Relaxed structures: Fm-3m ScSb(100) on Fm-3m Cu(100)

2 cells of ScSb(100) on 5 of Cu(100), with [010] along [01-3]; the film is strained by −3.9% and −3.9% in the plane and +1.5% along its normal. The learned potential PET-MAD placed the film on the substrate, for up to three pairs of terminations. DFT then relaxed up to 6 Å on each side of the interface, with the rest of the substrate held and the rest of the film rigid, and the same atoms of each slab alone.

The strained slab of Fm-3m ScSb(100) alone (8 Sb and 8 Sc atoms), relaxed in r2SCAN+rVV10:
16
Lattice="2.5239 5.0479 0 -5.0479 2.5239 0 0 0 22.4" pbc="T T F"
Sb 0.585 2.046 6.591
Sb -0.677 5.832 6.591
Sc -1.939 3.308 6.921
Sc 1.847 4.57 6.921
Sc 0.584 2.045 9.636
Sc -0.678 5.831 9.636
Sb -1.94 3.307 9.796
Sb 1.846 4.569 9.796
Sb 0.583 2.044 12.635
Sb -0.679 5.83 12.635
Sc -1.94 3.305 12.753
Sc 1.846 4.567 12.753
Sc 0.583 2.049 15.488
Sc -0.679 5.835 15.488
Sb -1.94 3.308 15.88
Sb 1.846 4.57 15.88
